Relaxed structures: amorphous SiO2/HfO2 with an oxide layer of 75% Pm and 25% Sr

Each slab has the added oxide between SiO2 below and HfO2 above. Learned potentials melted, quenched and relaxed it. DFT then relaxed only its middle, for up to 12 steps.

A slab (Hf24O107Pm6Si24Sr2), relaxed in r2SCAN:
163
Lattice="10.5 0 0 0 10.5 0 0 0 29" pbc="T T F"
O 3.771 7.743 5.2
O 9.585 5.311 5.303
O 9.465 2.635 5.426
O 9.933 0.17 5.478
O 1.26 6.575 5.477
O 5.697 9.625 5.48
O 1.648 9.165 5.577
O 7.476 1.032 5.84
Si 2.315 7.725 5.896
O 9.752 8.157 5.856
Si 10.224 6.617 6.041
O 6.062 6.858 5.971
Si 5.131 8.196 5.987
Si 9.016 1.282 6.194
O 4.958 1.707 6.177
Si 9.757 3.975 6.231
Si 0.182 9.459 6.194
Si 6.038 0.501 6.303
O 5.662 4.224 6.545
O 0.708 3.971 6.948
Si 4.71 3.021 7.115
O 3.136 3.356 7.143
Si 5.891 5.716 7.145
O 8.655 4.036 7.42
O 2.402 7.455 7.506
O 9.818 6.382 7.613
O 4.741 8.423 7.557
O 9.345 1.273 7.815
O 0.458 9.829 7.769
O 6.136 0.165 7.863
Si 1.774 3.389 8.014
O 4.539 5.926 8.036
O 7.151 5.95 8.134
Si 8.667 5.42 8.254
Si 3.788 7.325 8.313
O 1.317 1.88 8.444
Si 0.189 0.711 8.603
O 5.104 2.772 8.659
O 1.59 4.335 9.352
Si 6.305 10.468 9.447
O 9.431 5.021 9.616
O 1.021 6.859 9.815
O 3.474 7.7 9.857
O 4.794 0.383 10.036
Si 0.489 5.345 10.018
O 7.049 9.116 9.959
O 10.444 0.549 10.146
O 6.918 1.393 10.064
Si 5.347 1.984 10.083
Si 2.087 7.644 10.77
O 8.28 6.855 10.998
O 1.501 9.168 11.041
Si 7.903 8.422 11.186
O 4.871 2.754 11.39
O 9.261 9.248 11.439
Si 0.187 10.077 11.409
O 0.189 5.378 11.621
Si 9.191 5.962 12.069
O 2.424 7.074 12.213
O 7.02 8.645 12.537
O 8.401 4.669 12.647
O 0.245 0.405 12.752
Si 4.31 2.731 12.961
O 2.906 3.509 13.068
Sr 3.715 9.138 13.115
O 9.579 7.012 13.222
O 3.944 1.203 13.479
O 0.192 3.496 13.489
Sr 8.374 0.121 13.636
O 5.113 6.99 13.616
Pm 1.783 5.378 13.811
Si 9.214 3.927 13.902
Si 6.37 7.948 13.917
O 5.412 3.265 14.022
Pm 1.599 1.74 14.288
O 8.465 2.652 14.523
O 2.043 9.745 14.563
O 7.457 6.995 14.713
O 5.864 9.261 14.722
Si 9.216 7.072 14.864
O 9.219 5.15 15.005
O 9.167 8.764 15.13
Pm 5.709 5.312 15.28
O 3.507 5.31 15.428
O 0.377 6.987 15.402
O 10.446 0.67 15.75
Pm 5.071 1.526 15.718
Hf 0.65 9.127 15.709
O 7.326 0.664 15.806
O 1.223 4.094 15.784
O 2.874 2.106 16.345
Hf 8.875 1.685 16.369
Hf 2.983 4.079 16.911
Hf 10.414 5.157 16.896
O 5.125 3.511 17.043
Pm 6.64 9.077 16.996
O 8.922 6.531 17.071
O 5.78 6.73 17.143
O 9.196 3.494 17.216
O 1.456 9.295 17.446
O 5.41 0.556 17.681
O 1.599 6.054 17.728
O 8.631 1.227 18.287
O 8.522 8.717 18.408
O 1.728 3.656 18.519
O 4.961 8.74 18.557
Pm 1.69 1.377 18.826
O 3.946 4.981 18.931
O 7.136 4.753 19
Hf 8.635 6.703 19.01
Hf 5.089 6.85 18.968
Hf 5.403 3.516 19.116
O 9.976 5.024 19.107
Hf 8.697 3.272 19.238
Hf 1.625 8.713 19.323
Hf 4.97 0.065 19.533
Hf 1.672 5.386 19.548
O 2.98 10.136 19.633
O 3.915 2.097 19.665
O 0.252 10.147 19.666
Hf 8.726 10.235 19.663
O 3.069 7.181 19.833
O 0.083 7.299 19.846
O 10.323 2.299 19.928
O 6.893 2.355 19.872
O 6.856 7.199 19.881
O 6.829 10.191 20.056
O 1.649 3.588 21.475
O 5.155 3.587 21.469
O 8.653 3.588 21.472
O 1.654 8.838 21.485
O 5.156 8.839 21.485
O 8.657 8.841 21.486
O 1.653 1.061 21.672
O 5.154 1.059 21.672
O 8.654 1.06 21.68
O 1.655 6.312 21.673
O 5.155 6.313 21.668
O 8.654 6.315 21.674
Hf 3.404 2.177 21.955
Hf 6.903 2.175 21.957
Hf 10.403 2.178 21.961
Hf 3.405 7.43 21.966
Hf 6.904 7.43 21.965
Hf 10.405 7.431 21.967
Hf 1.653 4.841 23.059
Hf 5.154 4.84 23.054
Hf 8.652 4.839 23.057
Hf 1.654 10.095 23.068
Hf 5.153 10.094 23.069
Hf 8.654 10.092 23.072
O 3.405 3.548 23.424
O 6.902 3.546 23.426
O 10.4 3.548 23.432
O 3.404 8.8 23.439
O 6.905 8.798 23.441
O 10.407 8.8 23.442
O 3.404 0.744 23.49
O 6.9 0.741 23.493
O 10.405 0.743 23.494
O 3.405 5.988 23.487
O 6.901 5.987 23.486
O 10.403 5.988 23.487

A slab (Hf24O107Pm6Si24Sr2), relaxed in r2SCAN:
163
Lattice="10.5 0 0 0 10.5 0 0 0 29" pbc="T T F"
O 0.125 0.099 5.104
O 0.422 7.996 5.161
O 2.744 9.601 5.31
O 8.546 9.056 5.407
O 8.246 1.367 5.528
Si 1.164 9.407 5.569
O 7.656 3.997 5.712
O 8.871 6.288 5.671
Si 9.131 0.048 5.81
Si 9.46 7.758 5.891
O 6.388 6.367 6.247
O 4.395 0.877 6.26
O 4.925 8.612 6.325
Si 7.702 5.45 6.447
Si 7.792 2.586 6.518
Si 3.871 9.848 6.495
O 3.899 6.18 6.968
Si 5.206 7.167 7.008
O 3.931 3.467 7.072
O 6.352 2.299 7.171
O 1.158 9.436 7.181
Si 4.771 2.083 7.303
O 9.299 10.493 7.44
O 9.624 7.905 7.527
O 8.867 2.793 7.729
Si 3.706 4.853 7.903
Si 10.282 9.322 7.987
O 7.91 5.144 8.052
O 3.472 9.816 8.083
O 2.251 5.004 8.602
O 5.641 7.363 8.573
O 4.45 1.598 8.817
Si 8.786 3.986 8.84
O 1.745 1.244 9.111
O 10.314 4.293 9.149
O 4.791 4.741 9.116
Si 3.16 0.545 9.155
O 10.419 9.272 9.583
Si 1.056 5.156 9.678
O 0.524 6.708 9.66
Si 6.754 7.477 9.792
O 8.377 7.72 9.817
O 8.075 3.463 10.181
Si 9.957 7.8 10.227
O 6.641 6.065 10.515
Si 5.22 5.277 10.598
O 3.386 10.364 10.616
O 6.094 8.686 10.688
Sr 0.042 1.208 10.759
O 4.092 6.296 11.121
O 1.399 4.676 11.171
O 5.786 4.015 11.472
Pm 3.228 8.298 11.454
Si 7.421 3.584 11.72
O 10.396 7.962 11.727
Sr 4.565 1.933 12.121
O 7.178 2.112 12.306
Si 6.389 9.007 12.267
O 1.067 2.334 12.559
Si 1.645 3.842 12.595
O 8.35 4.47 12.644
O 4.934 9.708 12.627
O 7.513 9.953 12.696
O 10.432 10.206 12.849
O 3.253 3.824 12.885
O 6.197 7.584 13.06
Si 10.022 8.641 13.23
O 8.776 7.548 13.438
O 3.19 8.392 13.815
O 3.23 0.647 13.941
O 1.073 4.655 13.902
O 0.755 7.857 13.99
Si 4.071 9.762 14.04
Si 7.339 7.201 14.15
Pm 7.631 1.089 14.279
Pm 0.716 1.05 14.649
Pm 9.324 4.683 14.731
O 5.565 2.279 14.768
O 9.357 2.353 14.796
O 7.112 5.768 14.813
Pm 3.186 4.683 15.026
Si 1.954 8.117 14.983
O 9.562 9.549 15.052
O 7.326 8.28 15.394
O 4.962 9.952 15.379
O 2.509 2.638 15.72
O 2.32 6.735 15.718
O 1.931 9.553 15.723
Hf 4.235 1.343 15.795
Si 8.924 8.339 15.947
O 9.337 6.78 16.054
O 5.731 4.374 17.34
Pm 7.029 6.327 17.27
O 0.607 1.134 17.354
O 5.695 1.203 17.398
O 8.414 4.329 17.358
O 0.624 4.629 17.392
O 8.218 1.171 17.544
O 3.108 4.692 17.463
O 8.579 8.75 17.502
O 3.145 1.042 17.567
O 0.633 8.126 17.614
O 5.917 8.351 17.64
Hf 1.75 2.907 17.785
O 3.117 8.167 17.764
Hf 7.014 2.898 17.937
Hf 1.825 6.424 17.886
Hf 1.782 9.833 17.901
Hf 6.936 10.012 18.034
Hf 9.673 1.142 19.014
Hf 4.462 4.648 19.029
Hf 9.659 4.654 18.977
O 5.533 6.325 19.136
Hf 4.537 8.111 19.121
Hf 9.733 8.092 19.134
Hf 4.382 1.17 19.175
O 0.269 2.881 19.217
O 0.358 6.333 19.318
O 8.362 6.439 19.335
O 0.278 9.941 19.305
O 2.989 2.896 19.447
O 5.572 2.873 19.402
O 8.267 2.938 19.548
O 3.037 6.326 19.537
O 5.55 10.018 19.473
O 2.999 9.99 19.573
O 8.241 9.955 19.598
O 4.168 1.164 21.2
O 9.42 1.165 21.212
O 4.168 4.671 21.205
O 9.419 4.668 21.213
O 4.167 8.164 21.202
O 9.42 8.162 21.212
O 1.641 1.164 21.398
O 6.892 1.165 21.402
O 1.638 4.668 21.392
O 6.893 4.666 21.402
O 1.638 8.162 21.398
O 6.892 8.166 21.404
Hf 2.757 2.917 21.68
Hf 8.01 2.915 21.692
Hf 2.758 6.415 21.685
Hf 8.01 6.417 21.696
Hf 2.756 9.913 21.682
Hf 8.008 9.916 21.694
Hf 0.175 1.164 22.793
Hf 5.418 1.164 22.786
Hf 0.176 4.665 22.794
Hf 5.422 4.666 22.79
Hf 0.173 8.163 22.796
Hf 5.417 8.165 22.79
O 1.323 2.917 23.209
O 4.125 2.916 23.154
O 6.566 2.915 23.214
O 9.38 2.915 23.167
O 1.322 6.41 23.216
O 4.124 6.424 23.163
O 6.566 6.414 23.218
O 9.377 6.421 23.172
O 1.323 9.912 23.215
O 4.125 9.917 23.155
O 6.567 9.916 23.218
O 9.381 9.917 23.165

A slab (Hf24O107Pm6Si24Sr2), relaxed in r2SCAN:
163
Lattice="10.5 0 0 0 10.5 0 0 0 29" pbc="T T F"
O 7.008 1.477 5.094
O 7.602 4.289 5.127
O 7.91 9.407 5.18
O 3.692 1.853 5.295
O 3.615 4.779 5.395
O 8.846 6.849 5.353
O 2.352 7.379 5.47
O 5.194 10.15 5.498
O 0.074 8.82 5.703
Si 6.789 10.482 5.739
O 2.514 9.981 5.796
Si 7.038 2.917 5.864
Si 9.007 8.393 5.905
Si 3.836 0.393 6.048
Si 3.943 3.288 6.049
Si 7.943 5.652 6
Si 2.973 6.073 6.217
Si 1.629 8.667 6.191
O 6.534 6.389 6.312
O 5.534 3.272 6.405
O 8.116 2.613 7.03
O 1.665 5.462 6.969
O 4.109 6.675 7.223
O 2.869 3.189 7.279
O 8.678 5.124 7.364
O 6.96 10.434 7.359
O 8.649 8.45 7.504
O 0.127 3.354 7.582
Si 5.672 6.67 7.643
O 3.984 0.674 7.654
Si 1.584 4.051 7.747
O 1.655 8.47 7.817
Si 9.042 3.619 7.878
O 6.181 8.06 8.339
Si 7.398 9.168 8.28
O 5.913 5.393 8.611
Si 3.762 0.63 9.252
O 1.861 4.493 9.294
Si 1.991 8.718 9.357
O 8.879 3.375 9.453
O 2.405 10.282 9.64
O 3.361 7.957 9.693
O 7.61 9.609 9.801
O 5.106 0.115 9.989
O 3.444 2.051 9.96
Si 5.72 5.195 10.213
O 0.742 8.24 10.273
O 5.413 3.657 10.608
O 4.487 6.049 10.809
Si 6.308 9.842 10.802
Si 9.463 2.942 10.927
Si 1.653 4.541 10.89
O 7.03 5.725 10.927
O 9.48 6.242 11.034
Si 4.228 7.625 11.009
O 5.636 8.397 11.111
O 9.461 1.403 11.246
Si 4.106 2.891 11.184
O 0.45 3.538 11.208
Si 0.267 7.164 11.436
O 1.456 6.033 11.505
O 2.976 3.974 11.68
Si 8.316 5.424 11.82
O 8.506 3.809 11.931
O 6.912 0.042 12.072
O 3.325 8.127 12.286
O 4.414 2.032 12.503
Pm 9.313 10.192 12.625
O 10.337 8.044 12.702
Pm 2.974 0.244 13.041
O 8.142 5.893 13.349
O 5.134 6.684 13.54
O 0.819 0.22 13.752
Si 4.052 7.827 13.794
Sr 6.546 1.608 13.878
O 4.415 9.35 14.19
Pm 4.108 4.842 14.289
O 6.517 3.99 14.597
O 8.179 10.419 14.551
Si 7.768 5.019 14.737
O 2.985 7.128 14.788
O 3.044 1.021 15.055
Sr 9.494 7.546 15.053
O 9.24 4.437 15.166
O 2.06 4.67 15.25
Hf 1.146 0.471 15.729
O 7.456 6.268 15.708
O 10.008 9.78 16.238
Hf 0.402 4.424 16.322
O 6.344 1.12 16.369
O 6.433 8.749 16.375
O 4.581 5.387 16.476
O 0.54 6.522 16.53
Pm 4.394 10.044 16.466
Hf 7.879 10.144 16.515
O 0.575 2.302 16.573
O 2.085 9.461 16.599
Hf 2.586 6.502 16.737
Hf 6.069 6.755 17.097
O 4.193 7.782 17.356
Pm 5.487 2.991 17.532
O 2.142 4.761 17.829
O 8.56 8.249 17.811
O 3.861 1.332 17.894
O 8.76 0.944 17.993
O 9.714 4.077 18.092
O 6.838 5.004 18.055
Pm 0.328 8.804 18.197
Hf 10.385 2.124 18.525
O 2.105 7.414 18.63
O 1.089 0.438 18.715
O 5.958 7.337 19.093
O 6.593 9.905 19.221
O 6.766 2.677 19.278
Hf 8.167 4.436 19.4
Hf 3.906 7.861 19.397
Hf 2.818 1.092 19.534
Hf 7.737 8.175 19.607
Hf 7.669 0.926 19.703
O 1.424 2.757 19.691
Hf 2.646 4.36 19.697
O 3.947 2.897 20.009
O 8.772 6.27 20.041
O 3.704 9.775 20.034
O 9.156 2.602 20.134
O 3.836 6.001 20.137
O 9.094 9.705 20.141
O 2.609 0.981 21.759
O 7.858 0.964 21.759
O 2.609 4.475 21.753
O 7.859 4.465 21.753
O 2.608 7.983 21.756
O 7.858 7.968 21.757
O 5.138 4.472 21.948
O 5.138 0.972 21.952
O 10.388 0.974 21.955
O 10.388 4.472 21.954
O 5.138 7.975 21.951
O 10.386 7.977 21.956
Hf 4.022 2.723 22.238
Hf 9.274 2.721 22.24
Hf 4.026 6.224 22.234
Hf 9.276 6.221 22.239
Hf 4.021 9.724 22.241
Hf 9.272 9.724 22.243
Hf 1.358 0.977 23.346
Hf 6.607 0.967 23.343
Hf 1.363 4.475 23.341
Hf 6.611 4.467 23.338
Hf 1.36 7.978 23.343
Hf 6.609 7.968 23.341
O 2.656 2.73 23.714
O 7.903 2.716 23.711
O 2.659 6.227 23.707
O 7.908 6.212 23.712
O 2.654 9.729 23.716
O 7.903 9.713 23.717
O 0.213 2.726 23.771
O 5.462 2.72 23.766
O 0.218 6.226 23.766
O 5.465 6.221 23.762
O 0.211 9.729 23.772
O 5.461 9.72 23.769

A slab (Hf24O107Pm6Si24Sr2), relaxed in r2SCAN:
163
Lattice="10.5 0 0 0 10.5 0 0 0 30" pbc="T T F"
O 0.666 5.363 5.498
O 9.705 2.914 5.58
O 4.953 0.424 5.938
O 2.442 7.147 5.867
O 10.183 0.298 6.007
O 7.594 1.298 6.018
O 0.193 8.203 6.104
O 2.316 9.972 6.104
Si 10.303 4.247 6.313
O 4.221 5.457 6.346
Si 0.956 6.766 6.321
Si 9.18 1.547 6.356
O 5.508 2.968 6.473
Si 6.073 1.426 6.62
O 6.653 5.391 6.611
O 4.506 8.368 6.566
Si 0.749 9.684 6.57
Si 3.874 9.891 6.641
O 9.153 5.271 6.772
Si 3.725 6.947 6.803
Si 5.353 4.503 6.99
O 0.578 3.699 7.634
Si 7.882 5.614 7.617
O 0.909 6.389 7.92
O 9.308 1.839 7.955
O 6.154 0.969 8.186
O 0.769 9.697 8.203
O 3.804 10.355 8.205
O 7.91 7.113 8.267
O 3.369 6.848 8.4
O 5.13 4.514 8.612
Si 10.492 2.656 8.73
O 7.689 4.542 8.838
O 1.204 1.643 9.108
Si 2.011 6.292 9.106
Si 4.909 0.551 9.155
Si 1.354 0.037 9.503
O 4.442 2.023 9.669
Si 6.313 4.774 9.735
Si 8.337 6.85 9.886
O 2.391 5.002 9.976
O 9.924 3.209 10.115
O 9.494 5.73 10.183
O 1.302 7.4 10.17
O 6.819 6.242 10.437
O 5.354 10.132 10.382
O 2.665 10.463 10.379
O 9.068 8.095 10.582
O 0.279 9.949 10.655
O 5.739 3.93 10.996
Si 0.186 8.337 10.964
Si 4.654 2.691 11.096
Si 9.804 4.452 11.143
O 3.169 3.139 11.639
Si 2.396 4.616 11.574
O 0.794 4.496 11.915
Si 5.423 10.433 11.983
O 5.247 1.581 12.132
O 6.752 9.541 12.244
O 8.776 4.313 12.333
Sr 1.868 0.875 12.382
O 3.28 5.515 12.533
O 0.449 8.096 12.538
Sr 5.491 7.032 12.589
O 4.207 9.754 12.857
O 8.771 10.168 13.748
Si 7.231 9.616 13.832
O 0.257 1.602 14.054
Si 1.072 8.195 14.064
O 2.051 9.548 14.078
Pm 9.888 3.936 14.304
O 6.236 0.247 14.388
O 2.027 6.961 14.393
O 7.012 8.122 14.366
O 1.726 3.914 14.545
Si 3.647 9.865 14.46
Si 9.45 0.835 14.622
O 5.086 5.856 14.57
Hf 3.164 5.408 14.747
O 3.567 0.939 14.922
O 8.354 2.041 14.914
O 10.437 8.405 15.137
O 4.256 8.816 15.467
Pm 5.753 2.128 15.581
O 10.133 5.627 15.732
Pm 1.952 2.287 15.981
O 3.847 3.741 16.092
O 9.749 0.352 16.16
Pm 5.811 7.319 16.183
O 10.27 3.032 16.708
O 7.323 3.452 16.789
O 3.252 6.273 16.824
O 6.655 0.763 17.124
Hf 8.553 1.836 17.089
Pm 9.903 8.738 17.187
Hf 0.119 4.984 17.423
O 7.638 8.294 17.431
Hf 3.872 4.629 18.026
O 5.704 5.651 18.018
O 1.617 9.364 18.014
O 1.901 3.767 18.065
O 5.139 3.038 18.273
O 8.924 5.324 18.341
Hf 2.809 7.664 18.327
O 4.967 8.349 18.284
O 0.844 6.753 18.359
Hf 6.713 9.706 18.464
O 8.717 10.481 18.567
Hf 7.138 4.332 18.689
O 8.526 2.663 18.957
O 3.641 6.237 19.466
O 2.978 1.192 19.648
O 6.574 0.805 19.938
Hf 1.568 2.847 19.902
Hf 5.551 7.076 19.92
Hf 1.563 10.072 19.857
O 0.238 1.238 19.96
Hf 4.97 2.079 19.986
O 7.2 6.031 20.076
Hf 8.657 1.16 20.173
Pm 9.578 6.44 20.217
O 6.694 8.727 20.317
O 3.078 8.834 20.261
O 6.508 3.479 20.438
O 3.428 3.621 20.354
O 0.062 4.104 20.388
O 10.424 8.899 20.373
O 1.577 2.349 22.024
O 5.08 2.346 22.019
O 8.579 2.35 22.019
O 1.586 7.599 22.006
O 5.08 7.597 22.017
O 8.579 7.6 22.01
O 1.585 4.874 22.208
O 5.083 4.874 22.209
O 8.583 4.877 22.207
O 1.584 10.129 22.203
O 5.085 10.125 22.216
O 8.582 10.127 22.21
Hf 3.334 3.758 22.503
Hf 6.833 3.76 22.498
Hf 10.332 3.762 22.504
Hf 3.332 9.011 22.495
Hf 6.833 9.012 22.5
Hf 10.333 9.014 22.489
Hf 1.582 1.094 23.604
Hf 5.084 1.097 23.605
Hf 8.583 1.098 23.603
Hf 5.084 6.345 23.6
Hf 8.584 6.35 23.595
Hf 1.586 6.351 23.592
O 3.332 2.39 23.979
O 6.831 2.391 23.974
O 10.326 2.394 23.981
O 3.335 5.2 24.024
O 6.834 5.198 24.023
O 10.335 5.205 24.022
O 3.327 7.643 23.97
O 6.836 7.64 23.972
O 10.334 7.645 23.96
O 3.329 10.448 24.023
O 6.836 10.449 24.031
O 10.335 10.45 24.02

A slab (Hf24O107Pm6Si24Sr2), relaxed in r2SCAN:
163
Lattice="10.5 0 0 0 10.5 0 0 0 30" pbc="T T F"
O 9.567 7.525 5.411
O 6.724 8.22 5.39
O 1.742 6.793 5.867
O 4.538 7.1 5.911
Si 8.147 7.855 6.179
Si 5.357 8.448 6.328
Si 0.199 6.823 6.389
O 7.968 3.675 6.56
O 10.166 5.298 6.639
Si 3.17 6.574 6.639
O 4.016 9.436 6.67
O 5.403 3.307 6.84
O 6.979 1.038 6.852
O 3.407 5.007 6.891
O 7.877 6.436 7.024
O 8.493 9.266 6.961
Si 6.842 2.643 7.188
Si 8.683 5.002 7.245
O 6.141 8.973 7.685
Si 7.304 10.127 7.673
Si 4.506 4.257 7.806
O 0.11 7.643 7.791
O 3.148 7.397 8.044
Si 3.329 9.028 8.119
O 1.824 9.548 8.368
O 5.345 5.358 8.72
O 6.963 2.756 8.798
O 3.683 3.305 8.818
O 8.854 4.557 8.819
Si 0.592 8.653 8.955
O 7.638 0.006 9.199
O 9.391 1.949 9.445
O 4.172 9.455 9.434
O 10.077 9.801 9.438
Si 8.337 3.202 9.541
Si 9.038 0.42 9.906
Si 5.225 5.798 10.249
O 1.111 7.75 10.191
Si 3.293 3.448 10.439
O 1.772 3.785 10.586
O 4.371 7.107 10.605
O 6.668 5.922 10.929
Si 4.282 8.719 10.873
O 4.38 4.618 11.002
O 7.829 3.483 11.058
O 8.746 0.583 11.499
O 3.73 2.306 11.621
O 5.663 9.092 11.596
Si 1.571 8.06 11.748
O 2.894 9.038 11.67
Si 7.662 4.988 11.87
O 9.101 5.588 11.968
Pm 0.729 4.943 12.236
O 0.151 8.652 12.309
O 2.054 6.735 12.498
Pm 6.473 1.896 12.645
O 0.491 1.299 12.863
O 7.972 8.244 12.91
Si 9.41 1.01 12.953
O 6.75 4.57 13.131
Si 6.419 8.864 13.076
Si 3.423 2.706 13.243
O 2.752 4.16 13.377
Pm 4.662 5.659 13.368
Si 9.463 8.637 13.423
O 8.515 2.179 13.603
O 6.482 10.39 13.566
O 4.902 2.837 13.904
O 5.586 7.732 13.894
O 9.249 10.2 13.887
O 2.68 1.599 14.134
Si 1.205 0.973 14.361
O 0.245 4.815 14.386
O 1.427 9.89 14.609
O 10.066 7.973 14.765
O 0.233 1.667 15.43
O 4.328 5.272 15.536
Pm 9.425 3.622 15.611
Si 0.898 8.657 15.571
O 2.018 7.541 15.725
Pm 1.936 5.362 15.789
O 6.172 1.186 16.16
Sr 8.863 0.24 16.323
Pm 5.494 3.329 16.251
Sr 5.343 7.356 16.524
O 7.423 4.131 16.757
O 0.276 9.314 16.898
O 0.469 4.261 17.003
O 6.999 9.337 16.971
O 4.338 9.635 16.952
Si 5.753 10.418 17.033
O 5.416 2.916 18.535
O 9.145 2.833 18.575
O 2.311 5.433 18.646
O 9.07 0.115 18.733
O 5.784 0.271 18.669
O 5.527 5.439 18.652
O 2.136 8.138 18.687
O 2.103 0.13 18.822
O 2.21 2.923 18.784
O 9.115 5.347 18.812
O 9.082 8.116 18.773
O 5.605 8.178 18.839
Hf 7.462 4.128 18.902
Hf 0.377 4.049 18.99
Hf 0.387 9.289 18.995
Hf 3.744 9.32 19.04
Hf 3.837 4.1 19.243
Hf 7.428 9.23 19.161
Hf 9.12 1.478 20.224
Hf 2.119 6.742 20.234
Hf 2.102 1.489 20.275
Hf 5.618 1.535 20.287
O 7.336 2.624 20.326
Hf 5.614 6.724 20.288
Hf 9.139 6.716 20.278
O 0.344 2.58 20.458
O 0.391 7.844 20.474
O 3.834 7.853 20.52
O 3.911 2.631 20.639
O 7.372 7.816 20.605
O 0.325 0.073 20.691
O 3.954 0.092 20.659
O 7.346 0.09 20.727
O 0.446 5.321 20.666
O 7.31 5.302 20.659
O 3.886 5.353 20.778
O 2.119 1.222 22.393
O 5.631 1.223 22.391
O 9.124 1.228 22.391
O 2.128 6.471 22.386
O 5.623 6.473 22.388
O 9.123 6.476 22.385
O 2.125 3.942 22.582
O 5.624 3.944 22.578
O 9.124 3.949 22.586
O 2.122 9.194 22.583
O 5.623 9.195 22.587
O 9.123 9.199 22.582
Hf 0.375 5.06 22.869
Hf 3.874 5.06 22.869
Hf 7.373 5.062 22.868
Hf 0.373 10.314 22.875
Hf 3.873 10.308 22.874
Hf 7.373 10.314 22.875
Hf 2.123 2.475 23.976
Hf 5.625 2.476 23.973
Hf 9.124 2.476 23.977
Hf 2.122 7.721 23.972
Hf 5.623 7.723 23.974
Hf 9.122 7.726 23.97
O 3.876 1.179 24.343
O 0.376 6.43 24.34
O 3.874 6.427 24.344
O 7.372 6.43 24.343
O 0.371 1.18 24.352
O 7.378 1.181 24.351
O 0.375 3.623 24.4
O 3.874 3.621 24.399
O 7.371 3.624 24.397
O 0.371 8.871 24.399
O 3.87 8.87 24.402
O 7.374 8.872 24.4

A slab (Hf24O107Pm6Si24Sr2), relaxed in r2SCAN:
163
Lattice="10.5 0 0 0 10.5 0 0 0 30" pbc="T T F"
O 8.241 4.316 5.481
O 5.349 4.508 5.614
O 0.232 5.026 5.601
O 10.277 2.437 6.003
O 2.716 5.594 6.014
O 0.695 7.567 6.071
Si 9.689 3.949 6.187
O 0.072 10.287 6.249
Si 6.854 4.629 6.296
O 8.18 1.117 6.443
Si 1.188 6.043 6.418
O 2.595 9.152 6.43
Si 3.985 4.705 6.54
O 5.634 1.477 6.663
Si 0.996 9.025 6.738
Si 9.772 1.103 6.801
O 3.477 3.138 6.778
O 6.851 6.189 6.806
O 5.046 8.304 7.242
Si 7.044 1.832 7.358
O 6.988 3.467 7.447
Si 4.295 1.884 7.475
Si 3.743 9.258 7.579
Si 5.669 6.847 7.745
O 3.729 0.395 7.793
O 9.613 4.097 7.814
O 4.532 5.652 7.79
O 0.929 5.877 8.029
O 0.747 9.041 8.348
O 9.845 1.242 8.453
O 7.288 1.22 8.854
O 4.702 2.615 8.86
Si 10.188 5.199 8.852
O 3.22 8.6 8.972
O 8.946 6.193 9.137
O 6.398 7.083 9.17
Si 10.467 0.827 9.847
Si 1.802 9.105 9.764
O 1.461 0.231 9.949
Si 7.708 6.691 10.015
O 2.363 2.89 10.081
O 0.292 4.614 10.226
Si 3.93 2.488 10.271
O 9.429 10.25 10.479
O 8.263 8.058 10.702
O 0.641 8.199 10.67
Sr 6.849 0.433 10.845
O 4.181 1.003 10.946
O 10.48 2.103 10.897
Si 1.026 3.34 10.853
Si 9.676 8.754 11.037
O 7.326 5.636 11.15
O 4.528 3.635 11.252
O 2.765 9.244 11.439
Si 3.833 10.293 12.072
O 1.36 3.694 12.411
O 5.269 9.64 12.588
O 8.38 0.848 12.734
Si 7.464 5.304 12.737
O 9.632 8.899 12.682
Si 5.107 3.489 12.752
O 5.963 2.161 12.901
O 8.548 4.16 12.958
O 5.924 4.818 13.166
O 3.277 0.399 13.484
Si 8.814 10.05 13.533
O 7.681 6.619 13.621
Si 2.256 3.877 13.736
O 3.786 3.326 13.756
Sr 1.481 9.185 13.779
Pm 9.483 2.525 13.931
O 2.363 5.442 14.135
O 7.524 9.493 14.401
Pm 5.656 0.688 14.469
Pm 6.011 7.631 14.536
O 9.954 0.004 14.601
O 1.468 2.942 14.827
O 7.641 1.75 15.411
Si 3.049 5.98 15.55
O 4.684 5.964 15.583
O 2.464 7.509 15.617
O 2.122 0.106 16.053
O 9.22 3.735 16.146
Hf 2.645 1.962 16.197
O 4.592 8.921 16.268
O 4.62 1.658 16.415
Pm 8.749 9.723 16.466
Si 8.33 2.49 16.69
O 2.586 4.944 16.703
O 7.034 7.81 16.678
O 0.237 8.609 16.816
Hf 2.647 8.98 17.025
O 9.415 1.351 17.168
Pm 5.461 4.844 17.597
Pm 0.422 4.724 17.65
O 1.664 2.447 17.832
O 7.133 2.832 17.797
Hf 5.751 8.517 17.942
O 6.795 10.334 18.036
O 4.138 10.124 18.441
Hf 5.427 1.381 18.498
O 4.344 3.136 18.529
O 9.578 6.548 18.49
O 4.705 6.793 18.518
O 2.028 7.51 18.592
Hf 0.145 8.252 18.745
O 9.413 9.956 18.735
O 1.477 9.991 18.779
Hf 0.143 1.277 18.895
O 9.774 3.172 18.873
O 7.063 5.008 19.345
O 1.865 4.901 19.548
O 7.001 8.301 19.705
Hf 3.248 6.538 19.946
O 6.872 1.485 20.004
Hf 2.895 3.246 19.976
Hf 8.126 3.282 19.952
Hf 8.228 6.556 20.022
Hf 7.908 10.182 20.027
Hf 2.959 10.323 20.112
O 1.692 1.559 20.267
O 4.257 1.365 20.399
O 9.355 1.285 20.51
O 4.199 4.843 20.559
O 9.241 4.9 20.643
O 9.521 8.253 20.553
O 3.811 8.441 20.557
O 2.942 3.138 22.16
O 8.192 3.131 22.161
O 2.941 6.633 22.16
O 8.191 6.635 22.16
O 2.94 10.131 22.159
O 8.19 10.134 22.162
O 0.222 3.132 22.357
O 5.47 3.133 22.358
O 0.22 6.628 22.357
O 5.47 6.634 22.356
O 0.218 10.131 22.357
O 5.471 10.133 22.357
Hf 4.358 1.382 22.641
Hf 9.607 1.383 22.643
Hf 4.356 4.883 22.644
Hf 9.607 4.88 22.644
Hf 4.356 8.384 22.642
Hf 9.605 8.38 22.643
Hf 1.694 3.132 23.747
Hf 6.944 3.132 23.747
Hf 1.694 6.63 23.747
Hf 6.942 6.633 23.746
Hf 1.693 10.13 23.744
Hf 6.944 10.133 23.748
O 2.99 1.384 24.112
O 8.241 1.385 24.119
O 2.99 4.885 24.119
O 8.238 4.883 24.115
O 2.991 8.382 24.117
O 8.242 8.383 24.119
O 0.549 1.382 24.17
O 5.798 1.382 24.172
O 0.547 4.88 24.173
O 5.797 4.884 24.171
O 0.549 8.38 24.167
O 5.799 8.385 24.17
